Relaxed structures from a DFT study of a vacancy of Te beside a vacancy of Te across the layer in free-standing monolayer 2H-WTe2

They can include metastable forms and reference structures, such as a clean host or a free molecule. Learned potentials proposed many of the starting structures, and made any amorphous part.

A slab (Te70W36, charge +2), relaxed in r2SCAN+rVV10:
106
Lattice="21.2283 0 0 -10.6142 18.3843 0 0 0 20" pbc="T T F"
Te 14.208 2.041 8.202
Te 3.349 2.063 8.223
Te 7.013 2.051 8.197
Te 10.614 2.052 8.208
Te 17.864 2.058 8.228
Te -1.699 4.921 8.216
Te 1.692 4.931 8.221
Te 5.276 5.09 8.203
Te 8.831 5.095 8.201
Te 12.393 5.1 8.203
Te 15.959 5.088 8.195
Te -3.519 8.113 8.203
Te 0.002 8.11 8.205
Te 3.515 8.112 8.197
Te 7.059 8.165 8.2
Te 10.614 8.172 8.207
Te 14.16 8.157 8.197
Te -5.314 11.231 8.218
Te -1.773 11.207 8.2
Te 1.763 11.212 8.206
Te 5.314 11.232 8.208
Te 8.846 11.247 8.203
Te 12.373 11.249 8.197
Te -7.115 14.344 8.204
Te -3.564 14.307 8.2
Te -0.003 14.297 8.205
Te 3.555 14.302 8.208
Te 7.102 14.349 8.204
Te 10.616 14.343 8.191
Te -5.357 17.396 8.2
Te -1.791 17.37 8.207
Te 1.78 17.375 8.209
Te 5.345 17.387 8.177
Te -8.969 17.515 8.217
Te 8.947 17.507 8.227
W 3.465 0.026 10
W 7.04 0.018 10
W 10.603 0.008 10
W 17.721 0.016 10
W -0.006 0.459 10
W -1.377 2.83 10
W 1.379 2.839 10
W 8.81 3.048 10
W 5.225 3.06 10
W 12.417 3.058 10
W 15.986 3.069 10
W -0.012 6.044 10.001
W -3.487 6.054 10
W 3.49 6.059 10.001
W 7.063 6.121 10
W 10.608 6.119 10
W 14.177 6.11 10
W -1.764 9.15 10
W 1.77 9.153 10
W 5.277 9.171 10
W 8.832 9.192 10
W 12.399 9.201 10
W 15.929 9.158 10
W -0.013 12.245 10
W 3.536 12.244 10
W -3.527 12.261 10
W 7.09 12.287 10
W 10.612 12.294 10
W 14.124 12.279 10
W -1.788 15.314 10
W 1.779 15.324 10
W -8.886 15.398 10
W -5.337 15.352 10
W 5.324 15.369 10
W 8.884 15.376 10
W 3.587 18.377 10
Te 14.208 2.041 11.798
Te 3.35 2.062 11.777
Te 7.013 2.051 11.803
Te 10.614 2.052 11.793
Te 17.864 2.058 11.772
Te -1.699 4.921 11.785
Te 1.692 4.931 11.78
Te 5.276 5.09 11.798
Te 8.831 5.095 11.799
Te 12.393 5.1 11.798
Te 15.958 5.088 11.806
Te -3.52 8.113 11.798
Te 0.002 8.11 11.796
Te 3.515 8.112 11.804
Te 7.059 8.165 11.8
Te 10.614 8.172 11.793
Te 14.16 8.157 11.803
Te -5.314 11.231 11.782
Te -1.773 11.208 11.8
Te 1.763 11.212 11.795
Te 5.314 11.232 11.792
Te 8.846 11.248 11.797
Te 12.373 11.249 11.803
Te -7.115 14.345 11.795
Te -3.564 14.308 11.8
Te -0.003 14.298 11.796
Te 3.555 14.302 11.792
Te 7.102 14.349 11.796
Te 10.616 14.343 11.809
Te -5.357 17.396 11.8
Te -1.791 17.37 11.793
Te 1.78 17.375 11.791
Te 5.346 17.387 11.823
Te -8.969 17.515 11.783
Te 8.947 17.507 11.773

A slab (Te70W36, charge +1, net moment 1 μB), relaxed in r2SCAN+rVV10:
106
Lattice="21.2283 0 0 -10.6142 18.3843 0 0 0 20" pbc="T T F"
Te 7.017 2.049 8.207
Te 3.356 2.065 8.227
Te 10.613 2.053 8.206
Te 14.21 2.051 8.203
Te 17.872 2.065 8.226
Te -1.696 4.932 8.221
Te 1.696 4.931 8.221
Te 5.273 5.093 8.198
Te 8.834 5.102 8.205
Te 12.393 5.101 8.204
Te 15.951 5.093 8.2
Te -3.517 8.116 8.204
Te -0.002 8.115 8.203
Te 3.516 8.117 8.206
Te 7.065 8.164 8.202
Te 10.613 8.174 8.203
Te 14.163 8.166 8.202
Te -5.313 11.235 8.21
Te -1.768 11.216 8.206
Te 1.769 11.215 8.205
Te 5.311 11.235 8.211
Te 12.38 11.25 8.204
Te 8.848 11.25 8.203
Te -7.108 14.349 8.208
Te -3.557 14.308 8.208
Te -0.001 14.301 8.204
Te 3.557 14.309 8.206
Te 7.109 14.349 8.208
Te 10.613 14.342 8.194
Te -5.351 17.392 8.188
Te -1.784 17.376 8.209
Te 1.785 17.375 8.21
Te 5.351 17.395 8.194
Te -8.956 17.513 8.226
Te 8.959 17.515 8.223
W 3.491 0.026 10
W 7.032 0.003 10
W 10.615 0.012 10
W 14.191 0.011 10
W 17.747 0.028 10
W 0.001 0.461 10
W -1.378 2.839 10
W 1.376 2.837 10
W 5.229 3.071 10
W 8.816 3.058 10
W 12.411 3.055 10
W 16 3.067 10
W -3.492 6.056 10
W 0.001 6.052 10
W 3.491 6.055 10
W 7.053 6.116 10
W 10.614 6.128 10
W 14.169 6.121 10
W -5.288 9.174 10
W -1.765 9.157 10
W 1.76 9.157 10
W 5.291 9.173 10
W 8.837 9.197 10
W 12.39 9.195 10
W -7.09 12.285 10
W -3.538 12.253 10
W 0.002 12.251 10
W 3.534 12.257 10
W 7.09 12.282 10
W 10.614 12.293 10
W -1.779 15.325 10
W 1.779 15.321 10
W -5.33 15.364 10
W 5.33 15.36 10
W 8.887 15.396 10
W 12.34 15.39 10
Te 7.017 2.049 11.794
Te 3.357 2.064 11.773
Te 10.613 2.053 11.794
Te 14.21 2.051 11.796
Te 17.872 2.065 11.774
Te -1.697 4.932 11.778
Te 1.696 4.931 11.779
Te 5.274 5.093 11.803
Te 8.834 5.103 11.795
Te 12.393 5.101 11.795
Te 15.951 5.093 11.799
Te -3.517 8.116 11.795
Te -0.002 8.116 11.797
Te 3.516 8.118 11.794
Te 7.065 8.164 11.797
Te 10.613 8.174 11.796
Te 14.163 8.166 11.797
Te -5.313 11.235 11.79
Te -1.768 11.216 11.794
Te 1.769 11.215 11.795
Te 5.311 11.235 11.789
Te 12.38 11.249 11.796
Te 8.849 11.25 11.797
Te -7.108 14.349 11.792
Te -3.557 14.308 11.792
Te -0.001 14.301 11.796
Te 3.557 14.309 11.794
Te 7.109 14.349 11.791
Te 10.613 14.342 11.806
Te -5.351 17.392 11.812
Te -1.784 17.376 11.791
Te 1.785 17.375 11.79
Te 5.351 17.395 11.806
Te -8.956 17.513 11.774
Te 8.959 17.515 11.777

A slab (Te70W36), relaxed in r2SCAN+rVV10:
106
Lattice="21.2283 0 0 -10.6142 18.3843 0 0 0 20" pbc="T T F"
Te 10.615 2.048 8.206
Te 3.354 2.066 8.226
Te 7.019 2.051 8.211
Te 14.211 2.05 8.212
Te 17.875 2.066 8.227
Te -1.695 4.936 8.227
Te 1.698 4.937 8.228
Te 5.278 5.091 8.199
Te 8.836 5.102 8.208
Te 12.394 5.102 8.208
Te 15.952 5.09 8.199
Te -3.514 8.118 8.212
Te 0.001 8.119 8.197
Te 3.516 8.119 8.212
Te 7.067 8.166 8.208
Te 10.615 8.172 8.2
Te 14.163 8.165 8.208
Te -5.31 11.233 8.206
Te -1.769 11.217 8.21
Te 1.771 11.217 8.21
Te 5.312 11.234 8.207
Te 8.846 11.247 8.208
Te 12.384 11.247 8.207
Te -7.109 14.346 8.211
Te -3.553 14.308 8.209
Te 0.001 14.299 8.202
Te 3.556 14.308 8.21
Te 7.112 14.346 8.212
Te 10.615 14.334 8.198
Te -5.351 17.39 8.195
Te -1.783 17.374 8.209
Te 1.786 17.374 8.21
Te 5.354 17.39 8.197
Te -8.956 17.512 8.226
Te 8.959 17.513 8.226
W 3.485 0.032 10
W 7.037 0.004 9.999
W 10.615 0.008 10
W 14.193 0.005 10
W 17.747 0.032 10
W 0.001 0.456 10
W -1.374 2.837 10.001
W 1.375 2.837 10.001
W 5.221 3.069 10
W 8.825 3.057 10
W 12.405 3.057 10
W 16.008 3.068 10.001
W 0.001 6.065 10.001
W 3.5 6.053 10.001
W 7.054 6.116 10.001
W 10.615 6.131 10
W 14.176 6.116 10.001
W 17.732 6.052 10.001
W -5.289 9.178 10
W -1.751 9.156 10.001
W 1.753 9.156 10.001
W 5.291 9.179 10.001
W 8.848 9.192 10.001
W 12.383 9.192 10
W -7.078 12.279 10
W -3.543 12.253 10
W 0.001 12.253 10
W 3.545 12.254 10.001
W 7.081 12.279 10.001
W 10.615 12.283 10
W -1.771 15.323 9.999
W 1.773 15.323 10
W -5.329 15.354 9.999
W 5.331 15.354 10
W 8.893 15.395 10
W 12.338 15.393 10
Te 7.019 2.05 11.788
Te 10.615 2.048 11.794
Te 3.354 2.066 11.774
Te 14.21 2.05 11.789
Te 17.875 2.066 11.774
Te -1.695 4.935 11.775
Te 1.698 4.936 11.775
Te 5.278 5.09 11.803
Te 8.836 5.102 11.793
Te 12.394 5.102 11.793
Te 15.952 5.09 11.802
Te -3.514 8.118 11.789
Te 0.001 8.119 11.805
Te 3.516 8.119 11.79
Te 7.068 8.166 11.793
Te 10.615 8.172 11.801
Te 14.163 8.166 11.793
Te -5.31 11.233 11.794
Te -1.769 11.217 11.79
Te 1.771 11.217 11.791
Te 5.312 11.234 11.795
Te 8.847 11.247 11.793
Te 12.384 11.247 11.793
Te -7.109 14.346 11.788
Te -3.553 14.308 11.789
Te 0.001 14.3 11.798
Te 3.555 14.308 11.791
Te 7.112 14.347 11.789
Te 10.615 14.334 11.802
Te -5.351 17.39 11.804
Te -1.784 17.374 11.79
Te 1.785 17.374 11.79
Te 5.353 17.39 11.804
Te -8.956 17.511 11.773
Te 8.959 17.512 11.774

A slab (Te70W36, charge -1, net moment 1 μB), relaxed in r2SCAN+rVV10:
106
Lattice="21.2283 0 0 -10.6142 18.3843 0 0 0 20" pbc="T T F"
Te 7.032 2.046 8.213
Te 10.614 2.046 8.205
Te 14.194 2.046 8.212
Te 3.406 2.053 8.205
Te 17.818 2.052 8.205
Te -1.704 4.91 8.248
Te 1.703 4.912 8.247
Te 5.283 5.09 8.197
Te 8.837 5.105 8.208
Te 12.391 5.104 8.208
Te 15.945 5.089 8.198
Te -3.514 8.113 8.213
Te -0.001 8.106 8.195
Te 3.512 8.114 8.213
Te 7.066 8.17 8.21
Te 10.613 8.179 8.203
Te 14.161 8.17 8.21
Te -5.311 11.234 8.207
Te -1.769 11.21 8.21
Te 1.767 11.21 8.211
Te 5.309 11.234 8.207
Te 8.845 11.26 8.21
Te 12.381 11.26 8.211
Te -3.549 14.302 8.21
Te -0.001 14.293 8.201
Te 3.547 14.302 8.21
Te -7.108 14.355 8.212
Te 7.106 14.355 8.213
Te 10.613 14.361 8.207
Te -5.337 17.381 8.19
Te -1.78 17.368 8.209
Te 1.779 17.368 8.21
Te 5.335 17.38 8.191
Te -8.945 17.536 8.232
Te 8.941 17.535 8.229
W 3.528 0.039 10
W 10.613 0.005 10
W 17.699 0.038 10
W -0.009 0.507 10
W -1.482 2.746 10
W 1.478 2.752 10
W 5.24 3.067 10
W 8.831 3.059 10
W 12.397 3.058 10
W 15.986 3.065 10
W 3.51 6.049 10
W 17.718 6.049 10
W 0.001 6.064 10
W 7.057 6.117 10
W 10.613 6.134 10
W 14.171 6.117 10
W -5.288 9.18 10
W -1.748 9.151 10
W 1.746 9.151 10
W 5.286 9.18 10
W 8.846 9.201 10
W 12.381 9.2 10
W -3.542 12.248 10
W -0.001 12.249 10
W 3.54 12.249 10
W -7.076 12.286 10
W 7.074 12.286 10
W 10.612 12.299 10
W -1.768 15.318 10
W 1.767 15.317 10
W -8.879 15.412 10
W -5.32 15.351 10
W 5.316 15.351 10
W 8.876 15.414 10
W -3.57 18.379 10
W 3.568 18.38 10
Te 7.032 2.046 11.786
Te 10.613 2.046 11.795
Te 14.194 2.046 11.788
Te 3.406 2.054 11.794
Te 17.818 2.052 11.795
Te -1.704 4.91 11.752
Te 1.703 4.912 11.752
Te 5.283 5.09 11.803
Te 8.836 5.105 11.792
Te 12.391 5.104 11.792
Te 15.945 5.09 11.802
Te -3.514 8.113 11.787
Te -0.001 8.106 11.805
Te 3.512 8.113 11.787
Te 7.066 8.17 11.79
Te 10.613 8.178 11.798
Te 14.161 8.17 11.79
Te -5.311 11.234 11.794
Te -1.769 11.21 11.79
Te 1.767 11.21 11.789
Te 5.309 11.234 11.794
Te 8.845 11.259 11.79
Te 12.382 11.26 11.79
Te -3.55 14.302 11.79
Te -0.001 14.293 11.799
Te 3.547 14.301 11.791
Te -7.108 14.355 11.789
Te 7.106 14.355 11.788
Te 10.613 14.362 11.794
Te -5.337 17.381 11.809
Te -1.781 17.368 11.791
Te 1.779 17.368 11.79
Te 5.335 17.38 11.81
Te -8.945 17.536 11.767
Te 8.941 17.535 11.771

A slab (Te70W36, charge -2), relaxed in r2SCAN+rVV10:
106
Lattice="21.2283 0 0 -10.6142 18.3843 0 0 0 20" pbc="T T F"
Te 3.525 2.038 8.151
Te 7.07 2.033 8.228
Te 10.623 2.043 8.2
Te 14.178 2.045 8.204
Te 17.77 2.05 8.21
Te -1.743 4.912 8.232
Te 5.288 5.087 8.196
Te 8.837 5.111 8.202
Te 12.381 5.113 8.218
Te 15.923 5.1 8.193
Te -3.52 8.12 8.226
Te -0.003 8.084 8.185
Te 3.503 8.083 8.21
Te 7.063 8.177 8.223
Te 10.609 8.194 8.203
Te 14.153 8.184 8.207
Te -5.316 11.246 8.204
Te -1.768 11.198 8.204
Te 1.766 11.19 8.225
Te 5.304 11.226 8.204
Te 8.845 11.28 8.206
Te 12.377 11.287 8.225
Te -3.541 14.295 8.223
Te 0.004 14.278 8.197
Te 3.544 14.291 8.204
Te -7.115 14.389 8.211
Te 7.098 14.359 8.224
Te 10.613 14.408 8.208
Te -5.288 17.363 8.159
Te -1.759 17.356 8.201
Te 1.778 17.357 8.216
Te 5.314 17.377 8.187
Te 8.899 17.538 8.192
Te 1.669 4.799 8.329
Te -8.938 17.638 8.299
W 10.614 0.005 10
W 14.175 0 10
W 17.67 0.024 10
W 3.68 0.079 10
W -0.175 0.55 10
W 1.63 2.526 10
W -1.557 2.758 10
W 5.273 3.068 10
W 8.863 3.069 10
W 12.394 3.051 10
W 15.942 3.078 10
W 3.514 6.028 10
W 17.695 6.041 10
W -0.077 6.064 10
W 7.061 6.111 10
W 10.598 6.148 10
W 14.165 6.135 10
W -1.73 9.15 10
W 1.743 9.115 10
W -5.304 9.197 10
W 5.264 9.177 10
W 8.851 9.226 10
W 12.378 9.209 10
W -3.535 12.23 10
W -0.012 12.24 10
W 3.546 12.246 10
W -7.066 12.318 10
W 7.067 12.277 10
W 10.597 12.336 10
W -1.745 15.316 10
W 1.767 15.296 10
W -8.877 15.449 10
W -5.313 15.367 10
W 5.294 15.353 10
W 8.865 15.446 10
W -3.543 18.339 10
Te 1.669 4.799 11.671
Te -8.938 17.638 11.701
Te 3.525 2.038 11.849
Te 7.07 2.033 11.773
Te 10.623 2.043 11.801
Te 14.178 2.045 11.796
Te 17.77 2.05 11.79
Te -1.743 4.912 11.768
Te 5.288 5.087 11.804
Te 8.837 5.111 11.799
Te 12.381 5.113 11.782
Te 15.923 5.1 11.807
Te -3.52 8.12 11.774
Te -0.003 8.084 11.816
Te 3.503 8.083 11.791
Te 7.063 8.177 11.777
Te 10.609 8.194 11.798
Te 14.153 8.184 11.794
Te -5.316 11.247 11.796
Te -1.768 11.198 11.796
Te 1.766 11.19 11.776
Te 5.304 11.226 11.797
Te 8.845 11.28 11.794
Te 12.377 11.287 11.775
Te -3.541 14.295 11.777
Te 0.004 14.278 11.803
Te 3.544 14.291 11.797
Te -7.115 14.389 11.789
Te 7.098 14.359 11.776
Te 10.613 14.408 11.792
Te -5.288 17.363 11.841
Te -1.759 17.356 11.8
Te 1.778 17.357 11.784
Te 5.315 17.377 11.813
Te 8.899 17.538 11.808

A slab (Te70W36, charge -2, net moment 2 μB), relaxed in r2SCAN+rVV10:
106
Lattice="21.2283 0 0 -10.6142 18.3843 0 0 0 20" pbc="T T F"
Te 7.031 2.047 8.211
Te 10.612 2.045 8.207
Te 14.194 2.047 8.211
Te 3.404 2.053 8.204
Te 17.823 2.05 8.207
Te -1.701 4.909 8.25
Te 5.279 5.088 8.207
Te 8.835 5.104 8.212
Te 12.39 5.103 8.213
Te 15.949 5.087 8.209
Te -3.513 8.113 8.214
Te 0 8.108 8.198
Te 3.51 8.112 8.213
Te 7.065 8.171 8.212
Te 10.613 8.18 8.208
Te 14.163 8.171 8.212
Te -5.312 11.237 8.215
Te -1.769 11.209 8.213
Te 1.768 11.211 8.213
Te 5.311 11.236 8.218
Te 8.845 11.261 8.21
Te 12.382 11.261 8.214
Te -3.55 14.303 8.21
Te -0.002 14.294 8.206
Te 3.548 14.304 8.209
Te -7.108 14.358 8.209
Te 7.106 14.358 8.21
Te 10.613 14.364 8.216
Te -5.339 17.382 8.199
Te -1.782 17.369 8.212
Te 1.779 17.369 8.214
Te 5.337 17.383 8.199
Te -8.947 17.536 8.232
Te 8.943 17.532 8.223
Te 1.699 4.909 8.253
W 3.519 0.043 10
W 7.046 0.004 10
W 10.611 0.007 10
W 14.18 0.006 10
W 17.714 0.035 10
W -0.015 0.498 10
W -1.471 2.742 10
W 1.474 2.742 10
W 5.238 3.055 10
W 8.828 3.056 10
W 12.396 3.052 10
W 15.987 3.051 10
W -0.005 6.068 10
W 3.499 6.052 10
W 7.057 6.121 10
W 10.612 6.134 10
W 14.17 6.12 10
W 17.731 6.052 10
W -5.286 9.178 10
W -1.75 9.15 10
W 1.75 9.152 10
W 5.282 9.172 10
W 8.843 9.204 10
W 12.385 9.201 10
W -0.001 12.249 10
W -7.081 12.297 10
W -3.538 12.254 10
W 3.535 12.257 10
W 7.083 12.297 10
W 10.611 12.296 10
W -5.321 15.345 10
W -1.772 15.319 10
W 1.77 15.316 10
W 5.318 15.346 10
W -8.87 15.419 10
W 8.868 15.422 10
Te 1.699 4.909 11.747
Te 7.031 2.047 11.789
Te 10.612 2.045 11.793
Te 14.194 2.048 11.789
Te 3.404 2.053 11.796
Te 17.823 2.05 11.793
Te -1.701 4.908 11.75
Te 5.279 5.088 11.793
Te 8.835 5.104 11.788
Te 12.39 5.103 11.787
Te 15.949 5.087 11.791
Te -3.513 8.113 11.785
Te 0 8.108 11.802
Te 3.51 8.112 11.787
Te 7.065 8.171 11.788
Te 10.613 8.18 11.792
Te 14.163 8.171 11.788
Te -5.312 11.237 11.785
Te -1.769 11.209 11.787
Te 1.768 11.211 11.787
Te 5.311 11.236 11.782
Te 8.845 11.261 11.789
Te 12.382 11.261 11.786
Te -3.55 14.303 11.79
Te -0.002 14.294 11.794
Te 3.548 14.304 11.791
Te -7.108 14.358 11.791
Te 7.106 14.358 11.79
Te 10.613 14.364 11.784
Te -5.339 17.382 11.802
Te -1.782 17.369 11.788
Te 1.779 17.369 11.786
Te 5.337 17.383 11.801
Te -8.947 17.536 11.768
Te 8.943 17.532 11.777

A slab (Te70W36), relaxed in HSE06:
106
Lattice="21.1208 0 0 -10.5604 18.2912 0 0 0 20" pbc="T T F"
Te 6.985 2.038 8.215
Te 10.561 2.035 8.205
Te 14.136 2.038 8.218
Te 3.341 2.053 8.231
Te 17.779 2.053 8.233
Te -1.691 4.913 8.232
Te 1.69 4.913 8.231
Te 5.252 5.064 8.195
Te 8.791 5.074 8.212
Te 12.33 5.074 8.213
Te 15.869 5.063 8.198
Te -3.498 8.076 8.217
Te 0 8.077 8.197
Te 3.498 8.076 8.217
Te 7.031 8.122 8.212
Te 10.56 8.127 8.199
Te 14.089 8.121 8.213
Te -5.285 11.173 8.206
Te -1.761 11.158 8.215
Te 1.761 11.158 8.215
Te 5.285 11.174 8.206
Te 8.801 11.186 8.211
Te 12.32 11.186 8.211
Te -3.535 14.232 8.213
Te 0.001 14.224 8.201
Te 3.536 14.232 8.215
Te -7.074 14.27 8.216
Te 7.074 14.27 8.218
Te 10.56 14.256 8.196
Te -5.323 17.298 8.193
Te -1.775 17.283 8.214
Te 1.776 17.283 8.216
Te 5.324 17.298 8.196
Te -8.911 17.418 8.229
Te 8.91 17.419 8.23
W 3.471 0.025 9.998
W 6.997 0 9.999
W 10.561 0.01 10
W 14.124 0 10.002
W 17.651 0.026 10.001
W 0 0.447 10
W -1.375 2.825 10.001
W 1.375 2.825 10
W 8.784 3.038 10
W 12.336 3.038 10.002
W 5.197 3.059 9.999
W 15.923 3.059 10.003
W 0 6.036 10.002
W 3.488 6.017 10.001
W 17.633 6.018 10.002
W 7.014 6.079 10
W 10.56 6.101 10.001
W 14.106 6.079 10.002
W -5.264 9.133 10.001
W -1.74 9.106 10.001
W 1.74 9.106 10.001
W 5.264 9.133 10.001
W 8.806 9.141 10.001
W 12.315 9.141 10.001
W -7.042 12.211 10
W -3.53 12.187 10
W 0 12.193 10.001
W 3.53 12.187 10.001
W 7.042 12.211 10.001
W 10.56 12.221 10
W -1.759 15.24 10
W 1.76 15.24 10.001
W -5.301 15.278 9.999
W 5.301 15.277 10.001
W 8.853 15.309 10
W 12.268 15.309 9.999
Te 6.984 2.037 11.783
Te 10.56 2.035 11.796
Te 14.136 2.038 11.786
Te 3.342 2.052 11.768
Te 17.78 2.053 11.77
Te -1.69 4.912 11.771
Te 1.691 4.912 11.77
Te 5.252 5.063 11.805
Te 8.791 5.074 11.789
Te 12.329 5.074 11.791
Te 15.868 5.064 11.807
Te -3.498 8.076 11.786
Te 0 8.077 11.806
Te 3.498 8.076 11.785
Te 7.032 8.121 11.789
Te 10.56 8.128 11.803
Te 14.089 8.122 11.79
Te -5.285 11.174 11.796
Te -1.761 11.159 11.787
Te 1.761 11.158 11.787
Te 5.285 11.174 11.796
Te 8.801 11.187 11.79
Te 12.32 11.187 11.79
Te -3.536 14.233 11.786
Te 0 14.225 11.8
Te 3.536 14.232 11.788
Te -7.074 14.271 11.782
Te 7.075 14.27 11.784
Te 10.561 14.257 11.804
Te -5.324 17.298 11.804
Te -1.776 17.283 11.785
Te 1.775 17.283 11.787
Te 5.324 17.298 11.807
Te -8.91 17.418 11.768
Te 8.911 17.418 11.77

A slab (Te70W36, charge -1, net moment 1 μB), relaxed in HSE06:
106
Lattice="21.1208 0 0 -10.5604 18.2912 0 0 0 20" pbc="T T F"
Te 3.401 2.043 8.209
Te 7.001 2.038 8.218
Te 10.561 2.037 8.204
Te 14.122 2.037 8.218
Te 17.722 2.042 8.209
Te 5.261 5.068 8.195
Te 8.795 5.081 8.211
Te 12.328 5.081 8.211
Te 15.862 5.067 8.195
Te -3.495 8.074 8.218
Te 0.001 8.069 8.192
Te 3.498 8.075 8.218
Te 7.033 8.131 8.214
Te 10.561 8.139 8.201
Te 14.09 8.13 8.214
Te -5.283 11.178 8.206
Te -1.759 11.154 8.214
Te 1.761 11.155 8.215
Te 5.285 11.179 8.206
Te 8.803 11.204 8.214
Te 12.32 11.203 8.214
Te -3.529 14.23 8.214
Te 0.001 14.221 8.201
Te 3.531 14.23 8.214
Te -7.072 14.284 8.218
Te 7.073 14.285 8.218
Te 10.562 14.287 8.201
Te -5.305 17.293 8.19
Te -1.769 17.28 8.213
Te 1.77 17.28 8.213
Te 5.306 17.293 8.19
Te -8.895 17.447 8.234
Te 8.897 17.447 8.235
Te -1.696 4.89 8.254
Te 1.699 4.892 8.254
W 3.517 0.034 10
W 10.561 0.01 10
W 17.605 0.034 10
W 0.002 0.495 10
W -1.482 2.737 10
W 1.486 2.74 10
W 8.793 3.044 10
W 12.329 3.044 10
W 5.22 3.061 10
W 15.903 3.06 10
W 0.001 6.045 10
W 3.504 6.019 10
W 17.62 6.017 10
W 7.021 6.086 10
W 10.561 6.109 10
W 14.102 6.085 10
W -5.261 9.139 10
W -1.733 9.105 10
W 1.736 9.105 10
W 5.263 9.14 10
W 8.807 9.155 10
W 12.317 9.154 10
W -7.037 12.222 10
W -3.525 12.186 10
W 0.001 12.191 10
W 3.527 12.187 10
W 7.039 12.223 10
W 10.562 12.243 10
W -1.754 15.238 10
W 1.756 15.238 10
W -8.843 15.331 10
W -5.289 15.279 10
W 5.291 15.279 10
W 8.845 15.33 10
W -3.55 18.285 10
W 3.552 18.285 10
Te -1.696 4.89 11.746
Te 1.699 4.892 11.746
Te 3.401 2.043 11.791
Te 7.001 2.038 11.782
Te 10.561 2.037 11.796
Te 14.122 2.037 11.782
Te 17.723 2.042 11.791
Te 5.261 5.068 11.805
Te 8.795 5.081 11.789
Te 12.328 5.081 11.789
Te 15.862 5.067 11.805
Te -3.495 8.074 11.781
Te 0.001 8.069 11.807
Te 3.498 8.075 11.782
Te 7.033 8.131 11.786
Te 10.562 8.139 11.798
Te 14.09 8.13 11.786
Te -5.283 11.178 11.794
Te -1.759 11.154 11.785
Te 1.76 11.155 11.785
Te 5.285 11.179 11.794
Te 8.803 11.204 11.786
Te 12.32 11.203 11.786
Te -3.529 14.23 11.786
Te 0.001 14.221 11.799
Te 3.531 14.23 11.786
Te -7.072 14.284 11.782
Te 7.073 14.284 11.782
Te 10.562 14.287 11.799
Te -5.305 17.293 11.81
Te -1.769 17.28 11.787
Te 1.77 17.28 11.787
Te 5.306 17.293 11.81
Te -8.895 17.447 11.766
Te 8.897 17.447 11.765

A slab (Te70W36, charge -2), relaxed in HSE06:
106
Lattice="21.1208 0 0 -10.5604 18.2912 0 0 0 20" pbc="T T F"
Te 3.52 2.025 8.148
Te 7.039 2.021 8.239
Te 10.573 2.033 8.198
Te 14.109 2.036 8.206
Te 17.681 2.039 8.22
Te -1.739 4.893 8.231
Te 5.266 5.063 8.192
Te 8.796 5.085 8.201
Te 12.319 5.088 8.225
Te 15.84 5.077 8.191
Te -0.003 8.043 8.184
Te 3.488 8.04 8.211
Te -3.503 8.082 8.235
Te 7.031 8.135 8.231
Te 14.08 8.144 8.206
Te 10.557 8.153 8.201
Te -1.757 11.142 8.204
Te 1.759 11.131 8.233
Te -5.289 11.191 8.203
Te 5.279 11.168 8.203
Te 8.803 11.222 8.206
Te 12.315 11.23 8.232
Te -3.519 14.223 8.233
Te 0.008 14.204 8.196
Te 3.529 14.217 8.204
Te -7.078 14.318 8.214
Te 7.067 14.286 8.234
Te 10.561 14.331 8.202
Te -5.251 17.273 8.156
Te -1.742 17.266 8.199
Te 1.771 17.268 8.224
Te 5.288 17.288 8.186
Te 8.853 17.445 8.19
Te 1.661 4.765 8.345
Te -8.886 17.555 8.315
W 10.559 0.008 10
W 14.109 0.002 10
W 17.58 0.016 10
W 3.685 0.08 10
W -0.189 0.533 10
W 1.638 2.493 10
W -1.547 2.758 10
W 12.332 3.031 10
W 5.244 3.063 10
W 8.831 3.058 10
W 15.858 3.071 10
W -0.086 6.035 10
W 3.509 5.997 10
W 17.598 6.006 10
W 7.028 6.074 10
W 10.541 6.122 10
W 14.097 6.108 10
W -1.715 9.108 10
W 1.735 9.06 10
W 5.236 9.133 10
W -5.285 9.156 10
W 8.815 9.181 10
W 12.315 9.157 10
W -3.516 12.161 10
W -0.015 12.181 10
W 3.536 12.185 10
W 7.034 12.207 10
W -7.025 12.258 10
W 10.54 12.278 10
W -1.724 15.241 10
W 1.761 15.212 10
W -5.289 15.294 10
W 5.264 15.279 10
W -8.839 15.36 10
W 8.837 15.365 10
W -3.516 18.234 10
Te 1.661 4.765 11.655
Te -8.886 17.555 11.685
Te 7.039 2.021 11.761
Te 10.573 2.033 11.802
Te 14.109 2.036 11.794
Te 17.681 2.039 11.78
Te -1.739 4.893 11.769
Te 5.266 5.063 11.808
Te 8.796 5.085 11.798
Te 12.319 5.088 11.775
Te 15.84 5.077 11.809
Te -0.003 8.043 11.816
Te 3.488 8.04 11.789
Te -3.503 8.082 11.765
Te 7.031 8.135 11.769
Te 14.08 8.144 11.794
Te 10.557 8.153 11.799
Te -1.757 11.142 11.796
Te 1.759 11.131 11.767
Te -5.289 11.191 11.797
Te 5.279 11.168 11.797
Te 8.803 11.222 11.794
Te 12.315 11.23 11.768
Te -3.519 14.223 11.767
Te 0.008 14.204 11.804
Te 3.529 14.217 11.796
Te -7.078 14.318 11.786
Te 7.067 14.286 11.766
Te 10.561 14.331 11.798
Te -5.251 17.273 11.844
Te -1.742 17.266 11.801
Te 1.771 17.268 11.776
Te 5.288 17.288 11.814
Te 8.853 17.445 11.81
Te 3.52 2.025 11.852
